Relaxed point defects in CdZnO2 (R-3m)

Each is one defect in a periodic cell, named by the atoms that it adds and removes. Nearby atoms may have rearranged, and its site needn't be the most stable one. Unless it was free, the lattice is the bulk crystal's, which may come from another functional.

One interstitial O atom (Cd15O31Zn15, charge -2), loosely relaxed in r2SCAN:
61
Lattice="4.7386 -8.2074 0 -3.159 -7.2955 5.2347 -7.8976 -0.9119 -5.2347" pbc="T T T"
O -4.658 -8.169 -3.862
O -1.584 -8.201 -3.799
O -3.149 -5.478 -3.807
O -8.02 -2.735 -3.751
O -6.377 -5.594 -3.687
O -5.182 -3.003 -3.59
Zn -4.762 -10.039 -2.678
Zn -6.332 -7.326 -2.651
Zn -3.153 -7.297 -2.653
Zn -1.645 -10.034 -2.626
Zn -7.896 -4.559 -2.619
Zn -4.775 -4.625 -2.604
Zn -3.121 -1.798 -2.585
O -6.305 -9.117 -1.833
O -4.771 -11.888 -1.474
O -3.135 -9.107 -1.478
O 0.013 -9.116 -1.492
O -7.951 -6.413 -1.456
O -4.692 -6.38 -1.468
O -1.598 -6.383 -1.488
O -3.155 -3.652 -1.5
O -6.436 -3.715 -1.317
Cd -0.007 -10.949 -0.064
Cd -7.974 -8.202 -0.05
Cd -4.72 -13.67 0.004
Cd -7.893 -13.637 0.013
Cd -6.313 -10.99 -0.039
Cd -3.165 -10.947 0.012
Cd -4.708 -8.186 0
Cd -1.585 -8.23 -0.031
Cd 1.587 -8.18 -0.013
Cd -6.318 -5.482 0.01
Cd -3.16 -5.453 -0.004
Cd -0.024 -5.48 0.016
Cd -1.574 -2.753 -0.049
Cd 1.574 -2.77 0.007
O -6.374 -9.126 0.778
O 1.593 -10.061 1.326
O -3.129 -7.271 1.423
O -0.08 -7.299 1.37
O -3.167 -12.769 1.507
O 0.076 -12.67 1.456
O -1.461 -10.024 1.47
O -1.585 -4.558 1.455
O -4.342 -10.194 1.634
O -6.239 -6.854 1.645
Zn -3.14 -14.558 2.618
Zn -4.713 -11.874 2.609
Zn -1.57 -11.859 2.604
Zn 1.593 -11.828 2.584
Zn -3.078 -9.114 2.626
Zn 0.035 -9.139 2.56
Zn -1.583 -6.377 2.592
Zn -4.684 -6.309 2.657
O 1.587 -13.692 3.767
O 0.036 -10.939 3.764
O -4.746 -8.208 3.785
O -1.617 -8.202 3.753
O -1.561 -13.581 3.9
O -3.063 -10.965 3.9
Cd -3.163 -7.315 5.223

One interstitial Cd atom (Cd16O30Zn15, charge +2), loosely relaxed in r2SCAN:
61
Lattice="4.7386 -8.2074 0 -3.159 -7.2955 5.2347 -7.8976 -0.9119 -5.2347" pbc="T T T"
Cd -4.728 -6.395 -5.195
O -4.917 -2.873 -3.889
O -4.733 -8.256 -3.76
O -1.658 -8.332 -3.845
O -6.388 -5.538 -3.773
O -3.154 -5.504 -3.78
O -7.984 -2.834 -3.821
Zn -1.698 -10.151 -2.731
Zn -0.442 -7.284 -2.737
Zn -4.815 -4.668 -2.664
Zn -7.917 -4.618 -2.651
Cd -3.216 -2.076 -2.742
Zn -4.715 -10.088 -2.606
Zn -3.25 -7.357 -2.648
Zn -6.317 -7.326 -2.6
O -4.699 -11.892 -1.491
O -6.327 -9.199 -1.507
O -3.104 -9.174 -1.512
O 0.13 -8.891 -1.489
O -7.87 -6.405 -1.455
O -4.765 -6.446 -1.501
O -1.647 -6.417 -1.473
O -6.276 -3.644 -1.488
O -3.198 -3.792 -1.41
Cd -6.331 -11.017 -0.059
Cd -7.957 -8.303 -0.073
Cd -4.724 -8.311 -0.091
Cd -3.181 -5.556 -0.113
Cd 1.506 -2.843 -0.082
Cd -4.702 -13.68 -0.015
Cd -3.106 -11.019 -0.045
Cd 0 -10.98 -0.03
Cd -1.546 -8.296 -0.037
Cd -6.303 -5.491 -0.036
Cd -0.078 -5.511 0.016
Cd -1.617 -2.814 -0.021
Cd -0.037 -0.072 -0.03
Cd 1.573 -8.265 0.259
O -6.347 -7.382 1.198
O -4.649 -10.184 1.346
O -3.132 -7.481 1.346
O -0.011 -12.816 1.441
O -1.549 -10.126 1.433
O 1.564 -10.134 1.434
O -3.15 -12.885 1.482
O -0.023 -7.355 1.478
O -1.692 -4.702 1.486
Zn -3.931 -6.102 2.356
Zn -4.726 -11.907 2.583
Zn -1.577 -11.9 2.602
Zn 1.626 -11.775 2.634
Zn -3.154 -9.194 2.565
Zn -0.047 -9.203 2.641
Zn -1.374 -6.445 2.651
Zn -1.302 -15.094 2.984
O -3.232 -10.956 3.738
O 0.012 -10.983 3.747
O -1.623 -8.239 3.716
O -4.742 -8.169 3.756
O 1.655 -13.66 3.896
O -1.593 -13.507 3.905

One interstitial Zn atom (Cd15O30Zn16, charge +2), loosely relaxed in r2SCAN:
61
Lattice="4.7386 -8.2074 0 -3.159 -7.2955 5.2347 -7.8976 -0.9119 -5.2347" pbc="T T T"
Cd -4.726 -6.35 -5.169
O -4.805 -2.788 -3.852
O -4.73 -8.186 -3.751
O -1.548 -8.205 -3.789
O -6.356 -5.498 -3.786
O -3.136 -5.438 -3.787
O -7.898 -2.767 -3.788
Zn -4.719 -10.055 -2.703
Zn -6.369 -7.297 -2.674
Zn -3.103 -7.265 -2.677
Zn -1.662 -10.047 -2.649
Zn -7.901 -4.565 -2.614
Zn -4.794 -4.649 -2.632
Zn -3.603 -2.126 -2.507
O -4.716 -11.827 -1.463
O -6.356 -9.147 -1.517
O -3.109 -9.14 -1.504
O -0.004 -9.111 -1.474
O -7.882 -6.383 -1.471
O -4.722 -6.353 -1.492
O -1.572 -6.394 -1.466
O -3.147 -3.705 -1.46
O -6.278 -3.637 -1.482
O -1.55 -0.909 -1.207
Cd -4.735 -8.225 -0.342
Cd -6.268 -16.389 0.034
Cd -4.693 -13.654 0.007
Cd -6.323 -10.951 -0.036
Cd -3.146 -10.946 -0.026
Cd 0.004 -10.941 0.009
Cd -7.889 -8.208 -0.021
Cd -1.591 -8.203 -0.025
Cd 1.558 -8.18 0.019
Cd -6.315 -5.452 -0.032
Cd -3.157 -5.5 -0.002
Cd -0.03 -5.482 -0.002
Cd -1.582 -2.793 0.015
Cd 1.563 -2.779 0.007
O 0.008 -12.711 1.402
O -4.758 -9.983 1.416
O -1.539 -10.045 1.409
O -6.34 -7.268 1.397
O -0.04 -7.31 1.436
O -3.141 -12.739 1.46
O 1.583 -10.031 1.451
O -3.199 -7.32 1.475
O -1.608 -4.581 1.467
Zn -4.831 -8.173 2.173
Zn -3.156 -14.593 2.61
Zn -4.74 -11.865 2.607
Zn -1.591 -11.86 2.606
Zn 1.65 -11.765 2.62
Zn 0.064 -9.128 2.592
Zn -1.561 -6.375 2.626
Zn -2.777 -9.299 2.718
Zn 0.059 -14.076 2.762
O -3.161 -10.963 3.75
O -1.583 -13.663 3.781
O 1.637 -13.631 3.81
O -0.016 -10.972 3.757
O -1.539 -8.197 3.779

O in place of one Cd atom (Cd14O31Zn15, charge -2), loosely relaxed in r2SCAN:
60
Lattice="4.7386 -8.2074 0 -3.159 -7.2955 5.2347 -7.8976 -0.9119 -5.2347" pbc="T T T"
Cd -4.789 -6.4 -5.124
O -6.333 -5.429 -3.774
O -3.173 -5.464 -3.689
O -7.926 -2.821 -3.682
O -4.754 -2.741 -3.735
O -4.856 -8.18 -3.568
O -1.468 -8.212 -3.554
Zn -1.657 -10.05 -2.667
Zn -4.691 -10.014 -2.657
Zn -3.162 -7.361 -2.666
Zn -6.349 -7.31 -2.552
Zn -7.944 -4.582 -2.613
Zn -4.749 -4.57 -2.577
Zn -1.589 -4.558 -2.58
Zn -3.186 -1.856 -2.621
Zn 0.034 -7.323 -2.539
O -7.919 -6.404 -1.477
O -4.774 -11.961 -1.387
O -6.39 -9.153 -1.357
O -3.173 -9.164 -1.439
O -4.756 -6.362 -1.406
O -1.575 -6.365 -1.417
O -3.145 -3.653 -1.426
O -6.316 -3.642 -1.437
O 0.112 -9.109 -1.34
O -6.334 -15.064 -0.513
Cd -6.352 -10.981 0.024
Cd -3.165 -10.966 0.015
Cd 0.03 -10.942 0
Cd -4.78 -8.253 -0.023
Cd -8.094 -8.208 0.027
Cd -1.535 -8.249 -0.036
Cd 1.81 -8.196 0.015
Cd -6.338 -5.477 0.003
Cd -3.152 -5.491 0.021
Cd 0.016 -5.467 -0.003
Cd 1.517 -2.65 0.01
Cd -1.518 -2.633 -0.023
Cd -4.71 -13.726 0.132
O -3.148 -7.419 1.333
O -0.024 -12.751 1.409
O -4.749 -10.1 1.436
O -1.568 -10.081 1.447
O -6.34 -7.304 1.412
O 0.022 -7.283 1.42
O -1.57 -4.503 1.37
O -3.143 -12.773 1.486
O 1.592 -10.017 1.524
Zn -1.545 -11.865 2.632
Zn 1.603 -11.83 2.587
Zn 0.035 -9.156 2.617
Zn -3.147 -9.099 2.64
Zn -4.798 -6.512 2.568
Zn -1.511 -6.537 2.58
O -3.141 -5.59 3.273
O -4.796 -8.292 3.64
O -1.485 -8.311 3.667
O -1.555 -13.701 3.762
O -3.135 -10.956 3.769
O 0.013 -11.04 3.823

O in place of one Cd atom (Cd14O31Zn15, charge -4), loosely relaxed in r2SCAN:
60
Lattice="4.7386 -8.2074 0 -3.159 -7.2955 5.2347 -7.8976 -0.9119 -5.2347" pbc="T T T"
O -6.259 -5.48 -3.833
O -3.158 -5.433 -3.689
O -7.898 -2.842 -3.715
O -4.746 -2.779 -3.675
O -1.261 -8.349 -3.351
O -5.13 -8.378 -3.253
Zn -3.206 -7.668 -3.025
Zn -1.659 -10.156 -2.651
Zn -7.932 -4.598 -2.662
Zn -4.693 -10.165 -2.605
Zn -4.714 -4.626 -2.591
Zn -1.587 -4.633 -2.616
Zn -6.466 -7.261 -2.503
Zn 0.127 -7.282 -2.518
O -7.945 -6.329 -1.489
O -6.331 -3.634 -1.463
O -4.761 -11.866 -1.418
O -3.15 -9.188 -1.435
O -4.813 -6.304 -1.375
O -1.492 -6.322 -1.383
O -3.116 -3.639 -1.439
O 0.329 -9.016 -1.189
O -6.595 -9.117 -1.149
Cd -4.906 -13.848 -0.071
Cd 0.039 -10.896 -0.056
Cd -4.788 -8.233 -0.101
Cd -1.511 -8.221 -0.108
Cd -1.483 -2.607 -0.107
Cd -3.17 -10.993 0.03
Cd -6.385 -5.49 0.024
Cd -3.14 -5.479 0.006
Cd 0.071 -5.485 -0.004
Cd -6.354 -10.981 0.065
Cd -8.196 -8.191 0.091
Cd 2.017 -8.135 0.062
O -6.456 -15.306 0.287
O -1.476 -4.388 1.228
O -0.121 -12.657 1.307
O -3.156 -7.418 1.276
O -3.262 -12.845 1.382
O -4.735 -10.07 1.423
O -1.581 -10.046 1.404
O 1.553 -10.033 1.545
O -6.243 -7.286 1.46
O -0.092 -7.247 1.491
Zn 1.582 -11.797 2.467
Zn -1.53 -11.821 2.589
Zn -6.317 -9.098 2.598
Zn -3.139 -9.118 2.576
Zn 0.032 -9.066 2.622
Zn -4.66 -6.453 2.594
Zn -1.655 -6.527 2.607
O -3.108 -5.366 3.128
O -4.722 -8.273 3.617
O -1.517 -13.644 3.723
O -3.098 -10.974 3.685
O -1.557 -8.295 3.677
O -0.029 -10.964 3.822
Cd 0.079 -12.801 5.172
Cd -1.626 -9.966 5.217

O in place of one Cd atom (Cd14O31Zn15, charge -1, atomic moments summing to 0.9 μB), loosely relaxed in r2SCAN:
60
Lattice="4.7386 -8.2074 0 -3.159 -7.2955 5.2347 -7.8976 -0.9119 -5.2347" pbc="T T T"
Cd -4.812 -6.382 -5.103
O -6.347 -5.421 -3.769
O -3.172 -5.464 -3.699
O -7.931 -2.822 -3.676
O -4.757 -2.734 -3.745
O -4.856 -8.155 -3.612
O -1.478 -8.187 -3.6
Zn -4.687 -10.003 -2.671
Zn -1.646 -10.045 -2.66
Zn -6.351 -7.309 -2.554
Zn -3.166 -7.345 -2.644
Zn -7.939 -4.58 -2.607
Zn -4.751 -4.56 -2.582
Zn -1.587 -4.552 -2.579
Zn -3.184 -1.862 -2.624
Zn 0.031 -7.317 -2.544
O -3.169 -9.157 -1.457
O -7.931 -6.415 -1.48
O -4.774 -11.981 -1.382
O -6.356 -9.152 -1.397
O 0.059 -9.117 -1.39
O -4.753 -6.371 -1.416
O -1.574 -6.37 -1.428
O -6.309 -3.654 -1.426
O -3.147 -3.648 -1.414
O -6.338 -15.096 -0.477
Cd -6.347 -10.969 0.018
Cd -3.159 -10.96 0.014
Cd 0.026 -10.951 0.005
Cd -4.768 -8.252 -0.018
Cd -1.544 -8.25 -0.029
Cd -8.068 -8.216 0.008
Cd 1.772 -8.21 0
Cd -6.331 -5.476 0.002
Cd -3.152 -5.491 0.009
Cd 0.011 -5.462 -0.008
Cd -1.515 -2.643 -0.014
Cd 1.511 -2.636 0.009
Cd -4.689 -13.701 0.142
O -4.742 -10.095 1.435
O -1.552 -10.086 1.446
O -3.142 -7.395 1.364
O -6.347 -7.306 1.399
O 0.035 -7.288 1.405
O -1.59 -4.551 1.422
O -3.125 -12.772 1.496
O 0.008 -12.783 1.457
O 1.592 -10.018 1.507
Zn -1.493 -6.521 2.542
Zn -1.546 -11.863 2.638
Zn 1.601 -11.816 2.594
Zn 0.035 -9.157 2.608
Zn -4.821 -6.517 2.553
Zn -3.151 -9.089 2.66
O -3.146 -5.633 3.359
O -4.811 -8.281 3.644
O -1.477 -8.298 3.656
O -1.548 -13.71 3.766
O 0.02 -11.059 3.833
O -3.139 -10.95 3.776

O in place of one Cd atom (Cd14O31Zn15, charge -3, atomic moments summing to 0.9 μB), loosely relaxed in r2SCAN:
60
Lattice="4.7386 -8.2074 0 -3.159 -7.2955 5.2347 -7.8976 -0.9119 -5.2347" pbc="T T T"
O -6.293 -5.455 -3.806
O -3.163 -5.514 -3.705
O -7.905 -2.836 -3.699
O -4.743 -2.772 -3.708
O -1.363 -8.276 -3.503
O -4.993 -8.321 -3.358
Zn -3.185 -7.577 -2.985
Zn -1.641 -10.106 -2.655
Zn -4.699 -10.135 -2.6
Zn -7.928 -4.593 -2.639
Zn -4.731 -4.606 -2.577
Zn -1.587 -4.622 -2.616
Zn -6.4 -7.282 -2.504
Zn 0.078 -7.302 -2.544
O -7.93 -6.351 -1.475
O -3.126 -3.658 -1.453
O -6.315 -3.625 -1.452
O -4.766 -11.88 -1.411
O -3.133 -9.176 -1.434
O -4.821 -6.309 -1.374
O -1.499 -6.342 -1.397
O 0.217 -9.063 -1.277
O -6.481 -9.134 -1.247
Cd -4.755 -8.225 -0.062
Cd -1.518 -8.224 -0.07
Cd -1.504 -2.621 -0.07
Cd -4.866 -13.848 -0.043
Cd -6.346 -10.983 0.049
Cd -3.164 -10.986 0.019
Cd 0.041 -10.919 -0.032
Cd 1.911 -8.161 0.035
Cd -6.365 -5.474 0.041
Cd -3.143 -5.49 -0.016
Cd 0.038 -5.47 0
O -6.612 -15.34 0.078
Cd -8.08 -8.207 0.054
O -3.146 -7.381 1.333
O -1.527 -4.434 1.284
O -3.232 -12.819 1.406
O -0.054 -12.698 1.376
O -4.741 -10.089 1.422
O -1.58 -10.056 1.423
O -6.276 -7.298 1.445
O 1.57 -10.027 1.523
O -0.019 -7.258 1.466
Zn 1.597 -11.822 2.507
Zn -1.554 -11.838 2.595
Zn -6.318 -9.114 2.598
Zn -3.14 -9.104 2.612
Zn 0.028 -9.103 2.612
Zn -1.593 -6.501 2.601
Zn -4.658 -6.445 2.64
O -3.06 -5.399 3.302
O -4.755 -8.289 3.625
O -1.538 -13.67 3.727
O -3.112 -10.965 3.719
O -1.518 -8.276 3.673
O -0.018 -10.958 3.812
Cd -0.04 -12.723 5.215
Cd -1.644 -9.928 5.221

O in place of one Zn atom (Cd15O31Zn14, charge +2), loosely relaxed in r2SCAN:
60
Lattice="4.7386 -8.2074 0 -3.159 -7.2955 5.2347 -7.8976 -0.9119 -5.2347" pbc="T T T"
O -4.715 -8.193 -3.801
O -1.594 -8.199 -3.752
O -6.305 -5.46 -3.842
O -3.113 -5.395 -3.807
O -7.88 -2.727 -3.798
O -4.644 -2.735 -3.787
Zn -7.889 -4.568 -2.657
Zn -4.735 -4.546 -2.687
Zn -4.759 -10.03 -2.636
Zn -1.614 -10.023 -2.641
Zn -6.318 -7.274 -2.602
Zn -3.172 -7.326 -2.649
Zn -0.038 -7.307 -2.608
Zn -1.601 -4.73 -2.552
Zn -3.304 -1.735 -2.534
O -7.868 -6.334 -1.486
O -4.727 -6.336 -1.521
O -6.291 -3.638 -1.517
O -3.107 -3.611 -1.498
O -4.749 -11.829 -1.44
O -6.265 -9.114 -1.45
O -3.2 -9.139 -1.421
O -0.068 -9.102 -1.429
O -1.615 -6.442 -1.425
O -1.769 -0.833 -1.394
Cd -3.109 -10.997 -0.062
Cd -6.375 -10.95 -0.086
Cd -4.742 -8.119 -0.054
Cd -4.739 -13.699 -0.031
Cd 0.031 -10.964 -0.032
Cd -7.869 -8.172 0.004
Cd -6.326 -5.459 -0.018
Cd -0.016 -5.52 0.037
Cd -3.165 -5.416 -0.026
Cd -1.551 -2.708 -0.026
Cd -1.656 -8.248 0.091
Cd 1.526 -8.181 0.054
O -0.031 -12.78 1.441
O -1.505 -10.143 1.368
O 1.569 -10.026 1.443
O -6.3 -7.333 1.449
O -3.213 -7.152 1.382
O -3.202 -12.733 1.451
O -0.013 -7.292 1.466
O -1.582 -4.535 1.451
O -4.502 -9.891 1.713
O -3.599 -9.388 2.485
Zn -1.592 -11.856 2.593
Zn 1.584 -11.849 2.596
Zn -0.104 -9.132 2.614
Zn -4.744 -6.391 2.593
Zn -1.635 -6.421 2.633
O -1.626 -13.71 3.734
O -0.031 -10.96 3.738
O 1.559 -13.672 3.756
O -3.194 -11.131 3.828
O -1.451 -8.126 3.831
Cd -0.005 -12.767 5.212
Cd -1.606 -9.998 5.156
Cd -3.152 -7.329 5.155

O in place of one Zn atom (Cd15O31Zn14, charge -2), loosely relaxed in r2SCAN:
60
Lattice="4.7386 -8.2074 0 -3.159 -7.2955 5.2347 -7.8976 -0.9119 -5.2347" pbc="T T T"
O -4.723 -8.195 -3.785
O -1.567 -8.18 -3.811
O -6.297 -5.459 -3.796
O -3.186 -5.517 -3.767
O -7.883 -2.711 -3.804
O -4.804 -2.746 -3.775
Zn -1.585 -10.008 -2.653
Zn -3.149 -7.318 -2.652
Zn -4.743 -4.546 -2.662
Zn -4.715 -10.027 -2.633
Zn -6.302 -7.271 -2.602
Zn -0.009 -7.283 -2.572
Zn -7.887 -4.542 -2.642
Zn -1.54 -4.674 -2.548
Zn -3.229 -1.712 -2.525
O -3.131 -9.105 -1.523
O -0.06 -9.092 -1.46
O -4.766 -6.364 -1.471
O -7.87 -6.342 -1.458
O -6.329 -3.665 -1.487
O -4.715 -11.822 -1.399
O -6.257 -9.109 -1.444
O -1.601 -6.44 -1.45
O -0.011 -3.842 -1.375
O -3.238 -3.681 -1.38
O -1.74 -0.799 -1.361
Cd -1.52 -2.69 -0.11
Cd -4.734 -13.664 0.002
Cd -6.372 -10.958 -0.044
Cd -3.059 -10.959 -0.036
Cd 0.066 -10.948 -0.002
Cd -7.843 -8.184 0.037
Cd -4.687 -8.105 -0.03
Cd 3.134 -5.488 -0.018
Cd -6.294 -5.441 0.02
Cd -3.135 -5.398 0.002
Cd -1.68 -8.255 0.136
Cd 1.523 -8.186 0.065
Cd -0.02 -5.522 0.06
O -3.166 -12.768 1.45
O -1.325 -10.095 1.403
O -3.934 -9.57 1.397
O -3.079 -7.02 1.416
O -0.025 -12.775 1.512
O 1.664 -10.034 1.496
O -6.306 -7.289 1.454
O 0.019 -7.278 1.498
O -1.536 -4.459 1.488
O -5.195 -10.276 1.715
Zn -1.611 -11.801 2.609
Zn 1.599 -11.846 2.594
Zn -0.042 -9.106 2.638
Zn -4.695 -6.415 2.621
Zn -1.587 -6.398 2.665
O -1.599 -13.683 3.771
O 1.595 -13.636 3.809
O 0.007 -10.946 3.79
O -1.428 -8.117 3.867
Cd -1.635 -10.007 5.144
Cd -3.152 -7.322 5.15

O in place of one Zn atom (Cd15O31Zn14, charge -4), loosely relaxed in r2SCAN:
60
Lattice="4.7386 -8.2074 0 -3.159 -7.2955 5.2347 -7.8976 -0.9119 -5.2347" pbc="T T T"
Cd -6.268 -3.636 -5.185
O -4.676 -8.193 -3.813
O -1.648 -8.234 -3.84
O -6.244 -5.469 -3.821
O -3.178 -5.481 -3.792
O -4.733 -2.735 -3.761
O -7.902 -2.722 -3.527
Zn -4.716 -10.029 -2.622
Zn -1.615 -9.992 -2.598
Zn -3.17 -7.357 -2.638
Zn -6.307 -7.302 -2.591
Zn -0.022 -7.251 -2.575
Zn -4.76 -4.565 -2.642
Zn -7.907 -4.486 -2.593
O -7.809 -6.221 -1.566
O -6.165 -9.093 -1.508
O -0.12 -9.097 -1.51
O -1.681 -6.586 -1.47
O -4.739 -6.389 -1.482
O -3.202 -3.662 -1.485
O -4.786 -11.892 -1.411
O -3.183 -9.145 -1.358
O -6.269 -3.629 -1.424
Cd -4.748 -13.74 -0.054
Cd -6.372 -10.935 -0.08
Cd -3.12 -5.429 -0.079
Cd -1.525 -2.717 -0.146
Cd 0.062 -10.917 -0.049
Cd 1.53 -8.184 0.026
Cd -7.806 -8.135 0.042
Cd -0.008 -5.5 0.015
Cd -6.254 -5.437 -0.035
Cd -3.168 -10.935 0.094
Cd -4.672 -8.214 0.096
Cd -1.64 -8.248 0.115
O -3.176 -12.902 1.284
O -4.91 -10.108 1.338
O -1.431 -10.116 1.382
O -6.347 -7.256 1.375
O 0.079 -7.233 1.352
O -3.158 -7.083 1.385
O -1.587 -4.502 1.434
O 0.018 -12.743 1.451
O 1.607 -10.037 1.453
Zn -4.825 -11.868 2.492
Zn -1.633 -11.811 2.614
Zn 1.582 -11.833 2.563
Zn -6.298 -9.111 2.58
Zn -0.068 -9.125 2.623
Zn -4.738 -6.392 2.601
Zn -1.577 -6.32 2.565
O -3.316 -11.564 3.579
O -1.543 -13.659 3.704
O -5.152 -8.004 3.712
O -1.071 -7.827 3.668
O 1.576 -13.638 3.76
O 0.006 -10.949 3.758
O -3.013 -9.236 4.119
Cd -3.127 -7.367 5.051
Cd -0.006 -12.804 5.196

O in place of one Zn atom (Cd15O31Zn14, charge +1, atomic moments summing to 0.9 μB), loosely relaxed in r2SCAN:
60
Lattice="4.7386 -8.2074 0 -3.159 -7.2955 5.2347 -7.8976 -0.9119 -5.2347" pbc="T T T"
O -4.72 -8.182 -3.779
O -1.612 -8.209 -3.781
O -6.294 -5.459 -3.83
O -3.101 -5.389 -3.805
O -7.88 -2.718 -3.797
O -4.638 -2.729 -3.799
Zn -7.887 -4.568 -2.658
Zn -4.729 -4.54 -2.683
Zn -4.754 -10.023 -2.625
Zn -1.612 -10.023 -2.641
Zn -6.315 -7.272 -2.604
Zn -3.169 -7.325 -2.644
Zn -0.042 -7.309 -2.6
Zn -1.57 -4.737 -2.53
Zn -3.3 -1.721 -2.521
O -7.865 -6.344 -1.476
O -4.727 -6.333 -1.521
O -6.291 -3.65 -1.534
O -3.106 -3.606 -1.508
O -4.744 -11.827 -1.422
O -3.213 -9.154 -1.424
O -6.267 -9.108 -1.428
O -0.108 -9.103 -1.444
O -1.63 -6.477 -1.437
O -0.03 -3.877 -1.38
O -1.797 -0.808 -1.376
Cd -3.092 -11.004 -0.065
Cd -6.373 -10.948 -0.08
Cd -4.737 -8.104 -0.057
Cd -1.533 -2.697 -0.059
Cd -4.742 -13.702 -0.03
Cd 0.058 -10.959 -0.034
Cd -7.881 -8.178 0.009
Cd -6.315 -5.455 -0.021
Cd -3.154 -5.39 -0.031
Cd -1.668 -8.248 0.1
Cd 1.511 -8.18 0.069
Cd -0.016 -5.544 0.061
O -3.199 -12.759 1.432
O -0.031 -12.771 1.449
O -1.475 -10.15 1.353
O -6.326 -7.32 1.434
O -3.218 -7.108 1.371
O 1.605 -10.025 1.479
O -0.028 -7.311 1.5
O -1.563 -4.518 1.467
O -4.527 -9.897 1.665
O -3.585 -9.38 2.385
Zn -1.615 -11.851 2.598
Zn 1.589 -11.851 2.585
Zn -0.106 -9.144 2.61
Zn -4.751 -6.398 2.603
Zn -1.637 -6.424 2.625
O -1.614 -13.7 3.734
O -0.026 -10.957 3.745
O 1.566 -13.664 3.761
O -1.445 -8.131 3.849
Cd -3.18 -7.331 5.145
Cd -0.011 -12.777 5.211
Cd -1.624 -10.013 5.151

O in place of one Zn atom (Cd15O31Zn14, charge -1, atomic moments summing to 0.9 μB), loosely relaxed in r2SCAN:
60
Lattice="4.7386 -8.2074 0 -3.159 -7.2955 5.2347 -7.8976 -0.9119 -5.2347" pbc="T T T"
O -4.716 -8.182 -3.779
O -1.582 -8.19 -3.796
O -6.283 -5.452 -3.809
O -3.134 -5.447 -3.773
O -7.883 -2.717 -3.796
O -4.726 -2.727 -3.765
Zn -1.591 -10.008 -2.654
Zn -3.156 -7.314 -2.659
Zn -4.734 -4.538 -2.662
Zn -4.726 -10.028 -2.629
Zn -6.303 -7.27 -2.602
Zn -0.011 -7.287 -2.577
Zn -7.879 -4.554 -2.646
Zn -1.552 -4.697 -2.521
Zn -3.262 -1.717 -2.504
O -3.153 -9.118 -1.479
O -7.866 -6.349 -1.466
O -4.748 -6.342 -1.49
O -6.31 -3.661 -1.504
O -4.711 -11.82 -1.398
O -6.238 -9.098 -1.419
O -0.073 -9.089 -1.446
O -1.613 -6.446 -1.446
O -0.036 -3.855 -1.378
O -3.208 -3.653 -1.405
O -1.763 -0.813 -1.368
Cd -3.056 -10.961 -0.061
Cd -6.368 -10.944 -0.059
Cd -4.684 -8.087 -0.055
Cd -1.523 -2.692 -0.098
Cd -4.732 -13.676 -0.011
Cd 0.059 -10.957 0.003
Cd -7.849 -8.18 0.025
Cd -6.299 -5.449 0.013
Cd -3.142 -5.393 0
Cd -1.656 -8.243 0.107
Cd 1.534 -8.188 0.071
Cd -0.016 -5.521 0.065
O -3.181 -12.745 1.438
O -1.407 -10.121 1.379
O -6.296 -7.314 1.447
O -3.134 -7.071 1.392
O -0.028 -12.779 1.499
O 1.629 -10.028 1.506
O 0.002 -7.299 1.503
O -1.55 -4.49 1.492
O -3.842 -9.501 1.551
O -5.038 -10.196 1.707
Zn 1.592 -11.852 2.589
Zn -1.629 -11.824 2.628
Zn -0.067 -9.126 2.633
Zn -4.723 -6.419 2.632
Zn -1.604 -6.412 2.651
O -1.607 -13.688 3.768
O 1.587 -13.648 3.795
O -0.007 -10.949 3.78
O -1.429 -8.127 3.855
Cd -1.643 -10.011 5.139
Cd -3.169 -7.337 5.138
Cd -0.014 -12.779 5.22

O in place of one Zn atom (Cd15O31Zn14, charge -3, atomic moments summing to 0.9 μB), loosely relaxed in r2SCAN:
60
Lattice="4.7386 -8.2074 0 -3.159 -7.2955 5.2347 -7.8976 -0.9119 -5.2347" pbc="T T T"
Cd -6.256 -3.698 -5.099
O -4.681 -8.214 -3.817
O -1.642 -8.236 -3.837
O -6.254 -5.511 -3.803
O -3.18 -5.482 -3.797
O -4.736 -2.726 -3.761
O -7.895 -2.735 -3.684
Zn -4.745 -10.042 -2.662
Zn -1.608 -10 -2.608
Zn -3.175 -7.355 -2.644
Zn -6.305 -7.308 -2.579
Zn -0.031 -7.274 -2.575
Zn -4.741 -4.575 -2.613
Zn -7.918 -4.5 -2.597
O -6.249 -9.109 -1.516
O -0.09 -9.095 -1.502
O -1.665 -6.559 -1.478
O -4.741 -6.394 -1.468
O -7.784 -6.227 -1.505
O -0.23 -4.148 -1.503
O -6.298 -3.619 -1.461
O -3.197 -3.639 -1.495
O -4.76 -11.876 -1.439
O -3.199 -9.16 -1.419
Cd -1.427 -2.695 -0.213
Cd -4.741 -13.734 -0.05
Cd -6.362 -10.947 -0.086
Cd -3.115 -5.404 -0.078
Cd 0.067 -10.922 -0.04
Cd 1.523 -8.204 0.042
Cd -0.019 -5.569 0.038
Cd -6.268 -5.414 -0.001
Cd -3.176 -10.925 0.076
Cd -1.663 -8.257 0.093
Cd -4.686 -8.213 0.075
Cd -7.792 -8.131 0.06
O -4.908 -10.098 1.344
O -3.194 -12.838 1.361
O -1.434 -10.13 1.374
O 1.712 -10.098 1.369
O -6.328 -7.254 1.431
O 0.045 -7.312 1.408
O -3.166 -7.088 1.362
O 0.011 -12.753 1.45
O -1.551 -4.525 1.452
Zn -4.814 -11.878 2.502
Zn 1.566 -11.805 2.538
Zn -1.622 -6.267 2.547
Zn -6.271 -9.099 2.599
Zn -4.734 -6.375 2.599
Zn -1.683 -11.785 2.652
Zn -0.225 -9.078 2.684
O -1.58 -13.636 3.723
O -0.013 -10.906 3.734
O -1.225 -7.725 3.747
O 1.555 -13.62 3.761
O -2.711 -9.327 3.819
O -5.028 -8.031 3.787
Cd -3.127 -7.41 5.041
Cd -0.001 -12.814 5.193
